Relaxed structures from a DFT study of Cl substituting for Si at the metastable form of the coincidence interface of C54 TiSi2(001) with N-terminated wurtzite AlN(000-1)

They can include metastable forms and reference structures, such as a clean host or a free molecule. Learned potentials proposed many of the starting structures, and made any amorphous part.

A periodic cell (Al36ClN36Si53Ti27), relaxed in r2SCAN with the first 30 atoms held:
153
Lattice="9.5153 0 0 4.7153 8.2648 0 0.8578 1.5843 25.1035" pbc="T T T"
N 3.264 2.288 20.747
N 4.846 5.055 20.742
N 11.171 5.067 20.727
N 8.016 5.071 20.821
N 9.573 7.799 20.839
N 6.41 7.801 20.876
N 6.425 2.31 20.958
N 9.617 2.317 20.951
N 12.746 7.788 20.97
Al 4.761 3.267 21.393
Al 11.278 3.281 21.377
Al 6.401 5.943 21.395
Al 12.765 5.861 21.38
Al 9.617 5.959 21.353
Al 7.999 8.756 21.404
Al 8.016 3.275 21.486
Al 11.121 8.715 21.503
Al 14.354 8.726 21.539
Si 3.304 4.128 23.579
Ti 5.778 2.685 23.942
Si 5.774 5.519 23.864
Si 10.285 5.495 23.869
Si 7.996 9.505 23.86
Ti 10.445 2.698 23.997
Si 8.1 3.957 23.974
Ti 8.064 6.863 24.004
Ti 12.829 6.898 23.989
Si 5.597 8.288 24.005
Si 10.604 8.311 23.977
Si 12.884 9.576 24.112
Si 3.627 1.802 0.909
Ti 10.824 3.193 0.854
Si 1.378 0.452 0.957
Si 6.083 0.452 1.01
Si 8.426 1.798 1.013
Ti 6.058 3.201 0.968
Si 3.718 4.592 0.96
Si 8.479 4.596 0.968
Si 5.993 5.938 0.998
Si 10.774 5.933 1.006
Ti 8.407 7.325 0.951
Ti 13.181 7.322 1.105
Si 3.756 0.479 3.081
Si 1.308 1.813 3.061
Si 6.048 1.809 3.126
Ti 3.709 3.182 3.097
Ti 8.445 3.214 3.113
Si 10.869 4.546 3.077
Si 6.103 4.593 3.126
Si 8.393 5.946 3.105
Ti 6.049 7.339 3.123
Ti 10.819 7.32 3.133
Si 8.491 0.481 3.154
Si 3.654 5.893 3.158
Ti 2.534 1.127 5.229
Si 9.679 2.448 5.167
Si 4.938 2.536 5.245
Si 2.501 3.864 5.225
Ti 9.647 5.276 5.198
Si 12.047 6.669 5.25
Si 9.57 8.009 5.232
Ti 7.278 1.146 5.266
Si 7.246 3.897 5.258
Ti 4.886 5.267 5.273
Si 7.289 6.671 5.27
Si 4.832 8.01 5.252
Si 9.811 3.788 7.151
Si 9.701 6.677 7.344
Ti 4.935 1.108 7.376
Ti 9.738 1.15 7.399
Si 2.616 2.519 7.366
Si 7.312 2.539 7.373
Si 4.901 3.876 7.395
Ti 12.041 5.262 7.351
Si 4.893 6.727 7.378
Si 7.221 7.997 7.413
Si 11.994 8.003 7.42
Ti 7.263 5.293 7.45
Si 8.406 1.733 9.408
Si 3.773 1.893 9.425
Ti 10.78 3.245 9.438
Si 3.803 4.674 9.491
Si 10.956 6.059 9.463
Ti 6.148 3.26 9.565
Cl 8.51 4.628 9.566
Si 5.892 6.15 9.576
Ti 8.352 7.239 9.577
Si 10.736 8.571 9.556
Ti 13.149 7.41 9.7
Si 6.078 8.648 9.777
Ti 4.131 3.21 11.47
Ti 9.617 5.664 11.541
Si 6.928 0.983 11.594
Ti 8.3 3.227 11.557
Si 8.028 8.957 11.572
Si 9.35 0.828 11.653
Si 6.895 5.489 11.661
Si 12.378 5.623 11.718
Si 11.153 3.542 11.916
N 6.389 5.925 13.381
N 7.952 8.695 13.43
N 14.33 8.7 13.441
N 11.168 8.771 13.355
N 4.776 3.216 13.495
N 12.735 5.984 13.519
N 8.017 3.202 13.597
N 9.581 6.015 13.564
N 11.126 3.211 13.694
Al 3.234 2.274 14.048
Al 6.389 2.344 14.003
Al 4.801 5.029 14.005
Al 8.021 5.036 14.03
Al 6.384 7.756 13.966
Al 9.581 7.831 13.975
Al 12.727 7.811 14
Al 9.553 2.259 14.103
Al 11.131 5.095 14.105
N 3.241 2.275 15.948
N 6.412 2.291 15.918
N 4.824 5.061 15.915
N 7.985 5.056 15.937
N 6.381 7.793 15.879
N 9.58 7.844 15.893
N 12.729 7.827 15.903
N 9.578 2.262 15.984
N 11.166 5.064 15.987
Al 4.835 3.209 16.461
Al 7.992 3.208 16.493
Al 11.163 3.203 16.48
Al 6.407 5.974 16.48
Al 9.566 6.001 16.46
Al 12.756 5.995 16.477
Al 7.972 8.71 16.472
Al 11.153 8.746 16.506
Al 14.317 8.709 16.521
N 4.854 3.212 18.361
N 8.007 3.212 18.416
N 11.17 3.209 18.373
N 6.418 5.986 18.367
N 9.572 5.994 18.354
N 12.765 6.002 18.367
N 7.976 8.708 18.366
N 11.168 8.736 18.423
N 14.323 8.721 18.433
Al 3.256 2.291 18.881
Al 4.835 5.057 18.882
Al 8.003 5.063 18.922
Al 11.167 5.064 18.857
Al 9.569 7.81 18.941
Al 6.424 2.307 18.995
Al 9.603 2.301 18.993
Al 6.402 7.803 18.973
Al 12.746 7.804 19.016

A slab (Al36ClN36Si53Ti27, net moment 5 μB), relaxed in r2SCAN with the first 30 atoms held:
153
Lattice="9.5153 0 0 4.7153 8.2648 0 0 0 36.88" pbc="T T F"
N 11.171 5.067 13.536
N 3.264 2.288 13.556
N 4.846 5.055 13.551
N 8.016 5.071 13.63
N 9.573 7.799 13.648
N 6.41 7.801 13.685
N 6.425 2.31 13.767
N 9.617 2.317 13.761
N 12.746 7.788 13.779
Al 3.284 0.491 14.213
Al 4.761 3.267 14.203
Al 11.278 3.281 14.186
Al 6.401 5.943 14.205
Al 12.765 5.861 14.19
Al 9.617 5.959 14.163
Al 6.406 0.45 14.312
Al 9.639 0.461 14.348
Al 8.016 3.275 14.295
Si 3.304 4.128 16.388
Si 3.281 1.24 16.669
Si 5.774 5.519 16.674
Si 10.285 5.495 16.679
Si 0.882 0.023 16.814
Si 5.889 0.046 16.786
Ti 5.778 2.685 16.751
Ti 10.445 2.698 16.806
Si 8.1 3.957 16.783
Ti 8.064 6.863 16.813
Ti 12.829 6.898 16.798
Si 8.169 1.311 16.921
N 3.279 0.467 6.53
N 8.025 3.222 6.501
N 12.767 5.977 6.547
N 6.453 0.467 6.555
N 9.625 0.472 6.556
N 4.849 3.221 6.576
N 11.195 3.221 6.565
N 6.425 5.976 6.56
N 9.597 5.973 6.578
Al 3.225 2.26 6.866
Al 6.496 2.332 6.881
Al 9.592 2.357 6.859
Al 7.98 5.006 6.864
Al 11.238 5.039 6.869
Al 4.817 5.105 6.871
Al 6.461 7.809 6.862
Al 9.531 7.844 6.882
Al 12.757 7.755 6.883
N 3.281 2.315 8.842
N 6.426 2.283 8.829
N 9.604 2.274 8.835
N 4.851 5.032 8.842
N 8.019 5.063 8.835
N 11.157 5.06 8.846
N 6.374 7.818 8.831
N 9.612 7.805 8.831
N 12.752 7.849 8.83
Al 3.274 0.463 9.231
Al 12.764 5.986 9.218
Al 6.458 0.47 9.345
Al 9.615 0.472 9.349
Al 4.858 3.212 9.316
Al 8.025 3.212 9.264
Al 11.183 3.213 9.251
Al 6.425 5.982 9.272
Al 9.59 5.978 9.312
N 3.276 0.451 11.196
N 4.869 3.21 11.234
N 11.181 3.212 11.206
N 6.431 5.987 11.212
N 9.584 5.987 11.224
N 12.771 5.998 11.188
N 6.461 0.471 11.289
N 9.614 0.469 11.295
N 8.021 3.212 11.254
Al 11.184 5.06 11.629
Al 3.262 2.289 11.652
Al 4.843 5.064 11.65
Al 8.007 5.061 11.694
Al 6.417 7.807 11.733
Al 9.57 7.811 11.714
Al 6.439 2.308 11.765
Al 9.616 2.31 11.755
Al 12.756 7.797 11.775
Si 4.47 3.386 18.816
Ti 11.667 4.774 18.782
Ti 4.54 0.638 18.873
Si 2.229 2.04 18.873
Si 6.928 2.027 18.92
Si 9.271 3.378 18.924
Ti 6.904 4.777 18.887
Si 4.563 6.166 18.868
Si 9.325 6.168 18.886
Si 6.841 7.52 18.904
Si 11.615 7.513 18.919
Ti 9.312 0.638 19.02
Ti 2.163 0.65 21.031
Ti 6.932 0.634 21.049
Si 4.572 2.059 21.006
Si 2.12 3.393 21
Si 6.881 3.382 21.034
Ti 4.532 4.764 21.008
Ti 9.283 4.785 21.038
Si 11.7 6.133 21.012
Si 6.935 6.17 21.035
Si 9.235 7.519 21.032
Si 9.326 2.059 21.073
Si 4.481 7.475 21.066
Si 5.688 1.331 23.147
Si 5.75 4.103 23.145
Si 0.941 1.307 23.159
Ti 3.348 2.713 23.163
Ti 8.105 2.718 23.175
Si 10.531 4.095 23.151
Si 3.304 5.436 23.165
Si 8.062 5.454 23.164
Ti 5.709 6.835 23.169
Ti 10.462 6.829 23.156
Si 8.108 8.236 23.157
Si 12.866 8.221 23.164
Si 3.323 1.303 25.316
Si 8.092 1.314 25.291
Ti 5.705 2.725 25.286
Ti 10.502 2.688 25.284
Si 8.116 4.11 25.303
Si 5.729 5.417 25.277
Si 10.493 5.436 25.306
Ti 8.083 6.845 25.303
Ti 12.857 6.85 25.299
Si 5.725 8.234 25.293
Si 10.428 8.255 25.26
Si 3.384 4.098 25.364
Si 6.865 1.913 27.32
Si 9.373 3.475 27.334
Si 11.55 7.655 27.349
Si 4.681 6.088 27.388
Si 9.366 6.182 27.426
Si 6.798 7.563 27.442
Ti 4.498 0.625 27.533
Ti 9.249 0.632 27.504
Si 2.175 1.928 27.453
Si 4.498 3.491 27.508
Ti 6.989 4.783 27.535
Ti 11.665 4.833 27.56
Si 8.011 2.676 29.175
Si 12.953 6.941 29.195
Si 7.931 6.617 29.316
Si 10.299 2.074 29.422
Ti 10.439 7.211 29.539
Ti 3.174 2.852 29.585
Ti 9.462 4.676 29.566
Cl 4.902 1.221 30.217
Si 11.891 5.163 30.255

A slab (Al36N36Si54Ti27, net moment 5 μB), relaxed in r2SCAN with the first 30 atoms held:
153
Lattice="9.5153 0 0 4.7153 8.2648 0 0 0 36.88" pbc="T T F"
N 11.171 5.067 13.536
N 3.264 2.288 13.556
N 4.846 5.055 13.551
N 8.016 5.071 13.63
N 9.573 7.799 13.648
N 6.41 7.801 13.685
N 6.425 2.31 13.767
N 9.617 2.317 13.761
N 12.746 7.788 13.779
Al 3.284 0.491 14.213
Al 4.761 3.267 14.203
Al 11.278 3.281 14.186
Al 6.401 5.943 14.205
Al 12.765 5.861 14.19
Al 9.617 5.959 14.163
Al 6.406 0.45 14.312
Al 9.639 0.461 14.348
Al 8.016 3.275 14.295
Si 3.304 4.128 16.388
Si 3.281 1.24 16.669
Si 5.774 5.519 16.674
Si 10.285 5.495 16.679
Si 0.882 0.023 16.814
Si 5.889 0.046 16.786
Ti 5.778 2.685 16.751
Ti 10.445 2.698 16.806
Si 8.1 3.957 16.783
Ti 8.064 6.863 16.813
Ti 12.829 6.898 16.798
Si 8.169 1.311 16.921
N 3.279 0.467 6.53
N 8.025 3.222 6.501
N 12.767 5.977 6.547
N 6.453 0.467 6.555
N 9.625 0.471 6.556
N 4.849 3.222 6.576
N 11.194 3.221 6.565
N 6.425 5.976 6.559
N 9.597 5.973 6.578
Al 3.226 2.26 6.866
Al 6.496 2.332 6.88
Al 9.591 2.356 6.86
Al 7.978 5.007 6.864
Al 11.238 5.04 6.869
Al 4.818 5.106 6.87
Al 6.461 7.807 6.862
Al 9.531 7.844 6.882
Al 12.757 7.755 6.883
N 3.281 2.316 8.842
N 6.425 2.283 8.829
N 9.605 2.274 8.834
N 4.85 5.032 8.842
N 8.02 5.062 8.836
N 11.156 5.059 8.845
N 6.374 7.818 8.831
N 9.612 7.805 8.831
N 12.752 7.849 8.829
Al 3.273 0.463 9.231
Al 12.764 5.985 9.218
Al 6.458 0.47 9.345
Al 9.616 0.472 9.348
Al 4.858 3.212 9.316
Al 8.025 3.212 9.264
Al 11.183 3.213 9.253
Al 6.425 5.982 9.27
Al 9.59 5.978 9.312
N 3.276 0.451 11.196
N 4.869 3.21 11.234
N 11.181 3.212 11.206
N 6.431 5.987 11.211
N 9.585 5.987 11.224
N 12.77 5.998 11.188
N 6.461 0.472 11.289
N 9.614 0.469 11.295
N 8.021 3.211 11.253
Al 4.843 5.064 11.65
Al 11.184 5.06 11.629
Al 3.263 2.289 11.653
Al 8.006 5.061 11.694
Al 6.417 7.807 11.733
Al 9.57 7.812 11.714
Al 6.439 2.308 11.764
Al 9.615 2.31 11.755
Al 12.756 7.797 11.775
Si 4.47 3.391 18.816
Ti 11.666 4.776 18.778
Ti 4.54 0.639 18.872
Si 2.229 2.04 18.874
Si 6.927 2.027 18.919
Si 9.273 3.38 18.924
Ti 6.906 4.779 18.888
Si 4.563 6.165 18.871
Si 9.328 6.17 18.888
Si 6.841 7.518 18.906
Si 11.613 7.511 18.92
Ti 9.311 0.637 19.021
Ti 6.934 0.634 21.048
Ti 2.166 0.651 21.033
Si 4.575 2.058 21.002
Si 2.117 3.396 20.997
Si 6.88 3.385 21.034
Ti 4.531 4.764 21.015
Ti 9.28 4.786 21.039
Si 11.703 6.134 21.01
Si 6.936 6.17 21.04
Si 9.234 7.521 21.033
Si 9.325 2.057 21.073
Si 4.481 7.475 21.071
Si 5.686 1.334 23.145
Ti 3.351 2.713 23.15
Si 0.948 1.318 23.16
Ti 8.106 2.725 23.17
Si 5.754 4.099 23.155
Si 10.531 4.095 23.152
Si 3.301 5.428 23.174
Si 8.065 5.45 23.174
Ti 5.707 6.831 23.176
Ti 10.464 6.827 23.154
Si 8.106 8.239 23.167
Si 12.865 8.232 23.17
Si 10.431 8.252 25.247
Si 3.3 1.326 25.315
Si 8.059 1.327 25.282
Ti 5.695 2.721 25.31
Ti 10.491 2.696 25.296
Si 8.114 4.097 25.325
Si 5.72 5.413 25.291
Si 10.504 5.429 25.302
Ti 8.082 6.841 25.31
Ti 12.864 6.848 25.297
Si 5.704 8.245 25.288
Si 3.393 4.098 25.354
Si 11.565 7.636 27.322
Si 6.785 1.878 27.383
Si 9.382 3.448 27.387
Si 4.679 6.1 27.416
Si 9.387 6.17 27.435
Si 6.774 7.573 27.42
Ti 4.473 0.588 27.488
Ti 9.21 0.63 27.494
Si 2.129 1.922 27.474
Ti 7.005 4.819 27.544
Si 4.548 3.409 27.594
Ti 11.717 4.835 27.571
Si 12.942 6.975 29.223
Si 7.688 2.76 29.335
Si 8.007 6.777 29.314
Si 10.046 2.145 29.43
Ti 10.445 7.354 29.547
Si 5.403 1.915 29.619
Ti 3.011 2.871 29.637
Ti 9.408 4.685 29.553
Si 11.82 5.223 30.26

A slab (Al36ClN36Si53Ti27, net moment 5 μB), relaxed in r2SCAN with the first 30 atoms held:
153
Lattice="9.5153 0 0 4.7153 8.2648 0 0 0 36.88" pbc="T T F"
N 11.171 5.067 13.536
N 3.264 2.288 13.556
N 4.846 5.055 13.551
N 8.016 5.071 13.63
N 9.573 7.799 13.648
N 6.41 7.801 13.685
N 6.425 2.31 13.767
N 9.617 2.317 13.761
N 12.746 7.788 13.779
Al 3.284 0.491 14.213
Al 4.761 3.267 14.203
Al 11.278 3.281 14.186
Al 6.401 5.943 14.205
Al 12.765 5.861 14.19
Al 9.617 5.959 14.163
Al 6.406 0.45 14.312
Al 9.639 0.461 14.348
Al 8.016 3.275 14.295
Si 3.304 4.128 16.388
Si 3.281 1.24 16.669
Si 5.774 5.519 16.674
Si 10.285 5.495 16.679
Si 0.882 0.023 16.814
Si 5.889 0.046 16.786
Ti 5.778 2.685 16.751
Ti 10.445 2.698 16.806
Si 8.1 3.957 16.783
Ti 8.064 6.863 16.813
Ti 12.829 6.898 16.798
Si 8.169 1.311 16.921
N 3.279 0.467 6.53
N 8.025 3.222 6.501
N 12.767 5.977 6.547
N 6.453 0.467 6.555
N 9.625 0.472 6.556
N 4.849 3.221 6.576
N 11.194 3.221 6.564
N 6.425 5.976 6.56
N 9.597 5.973 6.578
Al 3.225 2.26 6.865
Al 6.496 2.332 6.88
Al 9.592 2.357 6.859
Al 7.98 5.006 6.865
Al 11.238 5.039 6.869
Al 4.816 5.104 6.872
Al 6.461 7.81 6.863
Al 9.531 7.844 6.882
Al 12.756 7.755 6.883
N 3.282 2.315 8.842
N 6.425 2.283 8.829
N 9.604 2.274 8.834
N 4.851 5.032 8.842
N 8.019 5.063 8.835
N 11.156 5.06 8.845
N 6.374 7.817 8.831
N 9.612 7.805 8.83
N 12.752 7.85 8.829
Al 3.274 0.463 9.231
Al 12.764 5.986 9.218
Al 6.458 0.47 9.345
Al 9.615 0.472 9.349
Al 4.858 3.211 9.316
Al 8.025 3.212 9.264
Al 11.183 3.213 9.251
Al 6.425 5.982 9.273
Al 9.59 5.979 9.312
N 3.276 0.451 11.196
N 4.869 3.21 11.234
N 11.181 3.212 11.205
N 6.431 5.987 11.212
N 9.585 5.987 11.224
N 12.771 5.998 11.188
N 6.461 0.472 11.289
N 9.614 0.469 11.295
N 8.021 3.212 11.253
Al 11.184 5.06 11.629
Al 3.262 2.289 11.653
Al 4.843 5.064 11.651
Al 8.007 5.061 11.694
Al 6.417 7.807 11.733
Al 9.57 7.812 11.714
Al 6.439 2.308 11.765
Al 9.615 2.31 11.755
Al 12.756 7.797 11.775
Si 4.469 3.386 18.816
Ti 11.668 4.773 18.779
Ti 4.54 0.639 18.873
Si 2.229 2.045 18.876
Si 6.928 2.031 18.92
Si 9.269 3.377 18.926
Ti 6.905 4.778 18.886
Si 4.564 6.164 18.869
Si 9.327 6.166 18.888
Si 6.842 7.521 18.902
Si 11.616 7.513 18.918
Ti 9.312 0.639 19.021
Ti 6.933 0.635 21.046
Ti 2.162 0.651 21.031
Si 4.57 2.059 21.004
Si 2.11 3.397 21.002
Si 6.877 3.385 21.035
Ti 4.53 4.764 21.011
Ti 9.282 4.785 21.045
Si 11.7 6.134 21.009
Si 6.932 6.17 21.038
Si 9.24 7.521 21.029
Si 9.328 2.058 21.075
Si 4.486 7.475 21.068
Si 5.694 1.324 23.141
Si 0.951 1.312 23.169
Ti 3.345 2.722 23.155
Ti 8.102 2.718 23.169
Si 5.744 4.109 23.15
Si 10.523 4.106 23.177
Si 3.298 5.438 23.156
Si 8.056 5.457 23.166
Ti 5.707 6.836 23.18
Ti 10.464 6.824 23.153
Si 8.105 8.227 23.155
Si 12.867 8.217 23.16
Si 3.345 1.304 25.261
Si 8.11 1.31 25.28
Ti 5.715 2.706 25.274
Ti 10.494 2.691 25.305
Si 3.35 4.114 25.347
Si 8.102 4.115 25.282
Si 5.696 5.424 25.3
Ti 12.84 6.841 25.291
Ti 8.07 6.851 25.319
Si 5.728 8.246 25.303
Si 10.459 8.232 25.259
Si 10.438 5.459 25.357
Si 6.943 1.911 27.299
Si 2.275 1.947 27.444
Si 4.451 3.402 27.434
Si 9.328 3.531 27.355
Si 4.644 6.22 27.385
Si 11.583 7.61 27.38
Ti 4.57 0.657 27.457
Ti 9.302 0.687 27.494
Ti 6.896 4.69 27.489
Si 9.196 6.233 27.521
Si 6.863 7.633 27.516
Ti 11.682 4.861 27.584
Si 8.214 2.46 29.223
Si 10.739 2.812 29.362
Si 12.901 6.946 29.383
Ti 4.744 4.839 29.476
Si 7.362 6.382 29.474
Ti 10.348 7.158 29.546
Ti 9.206 4.742 29.613
Cl 4.805 1.061 29.976
Si 11.757 4.986 30.251

A slab (Al36ClN36Si53Ti27, net moment 5 μB), relaxed in r2SCAN with the first 30 atoms held:
153
Lattice="9.5153 0 0 4.7153 8.2648 0 0 0 36.88" pbc="T T F"
N 11.171 5.067 13.536
N 3.264 2.288 13.556
N 4.846 5.055 13.551
N 8.016 5.071 13.63
N 9.573 7.799 13.648
N 6.41 7.801 13.685
N 6.425 2.31 13.767
N 9.617 2.317 13.761
N 12.746 7.788 13.779
Al 3.284 0.491 14.213
Al 4.761 3.267 14.203
Al 11.278 3.281 14.186
Al 6.401 5.943 14.205
Al 12.765 5.861 14.19
Al 9.617 5.959 14.163
Al 6.406 0.45 14.312
Al 9.639 0.461 14.348
Al 8.016 3.275 14.295
Si 3.304 4.128 16.388
Si 3.281 1.24 16.669
Si 5.774 5.519 16.674
Si 10.285 5.495 16.679
Si 0.882 0.023 16.814
Si 5.889 0.046 16.786
Ti 5.778 2.685 16.751
Ti 10.445 2.698 16.806
Si 8.1 3.957 16.783
Ti 8.064 6.863 16.813
Ti 12.829 6.898 16.798
Si 8.169 1.311 16.921
N 3.279 0.467 6.529
N 8.025 3.222 6.5
N 12.767 5.977 6.545
N 6.453 0.467 6.555
N 9.625 0.471 6.556
N 4.849 3.221 6.576
N 11.195 3.221 6.565
N 6.425 5.976 6.559
N 9.597 5.973 6.578
Al 3.225 2.26 6.865
Al 6.496 2.332 6.88
Al 9.592 2.356 6.859
Al 7.979 5.006 6.864
Al 11.238 5.039 6.869
Al 4.818 5.106 6.87
Al 6.461 7.808 6.862
Al 9.531 7.844 6.882
Al 12.757 7.754 6.882
N 3.282 2.315 8.842
N 6.426 2.283 8.828
N 9.604 2.273 8.834
N 4.851 5.032 8.842
N 8.02 5.062 8.835
N 11.157 5.059 8.845
N 6.374 7.818 8.83
N 9.612 7.804 8.83
N 12.752 7.849 8.829
Al 3.274 0.463 9.232
Al 12.765 5.985 9.219
Al 6.458 0.469 9.345
Al 9.616 0.472 9.348
Al 4.858 3.212 9.316
Al 8.026 3.212 9.265
Al 11.184 3.213 9.251
Al 6.425 5.982 9.271
Al 9.59 5.978 9.312
N 3.276 0.451 11.196
N 4.869 3.21 11.234
N 11.181 3.212 11.206
N 6.431 5.987 11.211
N 9.585 5.987 11.224
N 12.771 5.998 11.188
N 6.461 0.472 11.289
N 9.614 0.469 11.295
N 8.021 3.211 11.253
Al 11.184 5.06 11.629
Al 3.263 2.289 11.653
Al 4.843 5.064 11.65
Al 8.006 5.062 11.694
Al 6.417 7.807 11.733
Al 9.57 7.812 11.715
Al 6.439 2.308 11.765
Al 9.616 2.309 11.755
Al 12.756 7.797 11.775
Si 4.47 3.388 18.814
Ti 11.668 4.774 18.78
Ti 4.54 0.64 18.869
Si 2.232 2.045 18.875
Si 6.931 2.03 18.921
Si 9.269 3.377 18.928
Ti 6.906 4.779 18.887
Si 4.566 6.168 18.871
Si 9.326 6.168 18.888
Si 6.841 7.521 18.908
Si 11.615 7.513 18.918
Ti 9.313 0.64 19.022
Ti 6.942 0.632 21.047
Ti 2.161 0.656 21.037
Si 4.572 2.061 20.995
Si 2.108 3.397 21.007
Si 6.885 3.385 21.035
Ti 4.535 4.764 21.01
Ti 9.286 4.788 21.047
Si 11.707 6.134 21.007
Si 6.937 6.169 21.041
Si 9.239 7.529 21.025
Si 9.33 2.057 21.082
Si 4.487 7.476 21.076
Si 5.692 1.333 23.117
Si 5.758 4.114 23.148
Ti 10.465 6.819 23.135
Si 8.105 8.239 23.146
Si 0.944 1.321 23.184
Ti 3.35 2.725 23.153
Ti 8.108 2.719 23.18
Si 10.53 4.108 23.19
Si 3.305 5.444 23.164
Si 8.058 5.439 23.172
Ti 5.715 6.839 23.187
Si 12.875 8.224 23.179
Si 10.477 8.248 25.194
Si 3.317 1.332 25.263
Si 8.097 1.332 25.324
Ti 5.722 2.705 25.255
Ti 10.502 2.701 25.338
Si 3.352 4.108 25.346
Si 8.141 4.097 25.338
Si 5.72 5.428 25.302
Ti 12.869 6.837 25.315
Ti 8.093 6.852 25.277
Si 5.728 8.236 25.33
Si 10.441 5.489 25.362
Ti 4.524 0.601 27.318
Si 11.551 7.661 27.309
Si 6.846 1.941 27.376
Si 4.59 3.401 27.381
Si 9.428 3.51 27.429
Si 6.844 7.536 27.419
Ti 9.257 0.669 27.504
Ti 6.924 4.733 27.475
Si 4.754 6.201 27.487
Si 9.182 6.229 27.537
Si 2.179 1.776 27.558
Ti 11.734 4.973 27.575
Si 8.035 2.698 29.195
Si 4.071 2.031 29.307
Si 12.917 7.093 29.291
Si 1.949 3.219 29.545
Ti 4.463 4.651 29.479
Ti 10.271 7.377 29.513
Ti 9.34 4.823 29.618
Si 11.753 5.402 30.383
Cl 8.515 6.606 31.037

A slab (Al36ClN36Si53Ti27, net moment 4.1 μB), relaxed in r2SCAN with the first 30 atoms held:
153
Lattice="9.5153 0 0 4.7153 8.2648 0 0 0 36.88" pbc="T T F"
N 11.171 5.067 13.536
N 3.264 2.288 13.556
N 4.846 5.055 13.551
N 8.016 5.071 13.63
N 9.573 7.799 13.648
N 6.41 7.801 13.685
N 6.425 2.31 13.767
N 9.617 2.317 13.761
N 12.746 7.788 13.779
Al 3.284 0.491 14.213
Al 4.761 3.267 14.203
Al 11.278 3.281 14.186
Al 6.401 5.943 14.205
Al 12.765 5.861 14.19
Al 9.617 5.959 14.163
Al 6.406 0.45 14.312
Al 9.639 0.461 14.348
Al 8.016 3.275 14.295
Si 3.304 4.128 16.388
Si 3.281 1.24 16.669
Si 5.774 5.519 16.674
Si 10.285 5.495 16.679
Si 0.882 0.023 16.814
Si 5.889 0.046 16.786
Ti 5.778 2.685 16.751
Ti 10.445 2.698 16.806
Si 8.1 3.957 16.783
Ti 8.064 6.863 16.813
Ti 12.829 6.898 16.798
Si 8.169 1.311 16.921
Cl 3.271 0.47 4.604
N 3.279 0.466 6.402
N 6.455 0.466 6.494
N 9.618 0.47 6.547
N 8.023 3.221 6.545
N 11.193 3.224 6.549
N 6.423 5.974 6.537
N 4.858 3.222 6.565
N 9.595 5.971 6.568
N 12.767 5.978 6.567
Al 6.454 2.236 6.868
Al 3.216 2.346 6.883
Al 9.65 2.337 6.875
Al 11.232 5.022 6.862
Al 4.844 5.115 6.859
Al 7.954 5.071 6.873
Al 6.392 7.745 6.876
Al 9.654 7.836 6.873
Al 12.696 7.791 6.851
N 3.293 2.269 8.815
N 6.443 2.317 8.823
N 9.577 2.278 8.827
N 4.833 5.024 8.842
N 8.031 5.031 8.828
N 11.158 5.074 8.846
N 9.553 7.81 8.807
N 12.775 7.833 8.832
N 6.408 7.852 8.807
Al 11.183 3.215 9.207
Al 6.423 5.978 9.215
Al 12.767 5.988 9.228
Al 3.274 0.457 9.341
Al 6.458 0.469 9.255
Al 9.614 0.469 9.345
Al 4.862 3.211 9.312
Al 8.021 3.21 9.332
Al 9.585 5.979 9.307
N 3.275 0.452 11.239
N 4.865 3.206 11.229
N 11.183 3.207 11.181
N 6.433 5.99 11.183
N 9.582 5.989 11.219
N 12.77 5.995 11.195
N 6.456 0.471 11.251
N 9.619 0.47 11.29
N 8.022 3.211 11.278
Al 4.844 5.065 11.642
Al 11.183 5.058 11.623
Al 3.26 2.299 11.668
Al 8.003 5.069 11.699
Al 6.409 7.799 11.748
Al 9.583 7.81 11.722
Al 6.433 2.297 11.762
Al 9.623 2.307 11.764
Al 12.75 7.799 11.755
Si 4.469 3.387 18.815
Ti 11.667 4.773 18.779
Ti 4.54 0.639 18.87
Si 2.23 2.041 18.876
Si 6.929 2.029 18.921
Si 9.271 3.377 18.926
Ti 6.906 4.779 18.887
Si 4.564 6.167 18.871
Si 9.326 6.17 18.888
Si 6.839 7.519 18.907
Si 11.613 7.511 18.917
Ti 9.311 0.638 19.021
Ti 6.935 0.632 21.045
Ti 2.163 0.652 21.036
Si 4.573 2.06 21
Si 2.116 3.392 21
Si 6.881 3.382 21.038
Ti 4.535 4.762 21.01
Ti 9.282 4.786 21.041
Si 11.704 6.135 21.005
Si 6.941 6.169 21.043
Si 9.232 7.527 21.032
Si 9.32 2.058 21.077
Si 4.483 7.476 21.075
Si 5.685 1.326 23.126
Ti 10.469 6.823 23.145
Si 0.947 1.327 23.162
Ti 3.351 2.718 23.161
Ti 8.106 2.725 23.186
Si 5.763 4.115 23.15
Si 10.533 4.103 23.158
Si 3.306 5.431 23.16
Si 8.06 5.439 23.183
Ti 5.71 6.833 23.181
Si 8.103 8.24 23.161
Si 12.862 8.232 23.171
Si 10.451 8.244 25.226
Si 3.303 1.341 25.324
Si 8.076 1.337 25.324
Ti 5.74 2.702 25.259
Ti 10.493 2.707 25.298
Si 5.733 5.424 25.309
Si 10.498 5.434 25.321
Ti 8.089 6.848 25.297
Ti 12.872 6.836 25.285
Si 5.69 8.261 25.273
Si 3.372 4.106 25.355
Si 8.153 4.1 25.367
Si 11.597 7.614 27.297
Ti 4.486 0.572 27.408
Si 6.828 1.898 27.407
Si 4.663 3.416 27.381
Si 4.696 6.199 27.425
Si 9.363 6.171 27.42
Si 6.773 7.634 27.408
Ti 9.248 0.653 27.496
Si 2.118 1.89 27.489
Si 9.464 3.43 27.452
Ti 6.97 4.803 27.549
Ti 11.73 4.867 27.627
Si 3.644 2.413 29.226
Si 8.069 2.652 29.197
Si 7.925 6.798 29.297
Si 12.955 7.013 29.344
Ti 4.636 4.729 29.502
Ti 10.414 7.362 29.464
Ti 9.35 4.788 29.563
Si 11.77 5.239 30.292
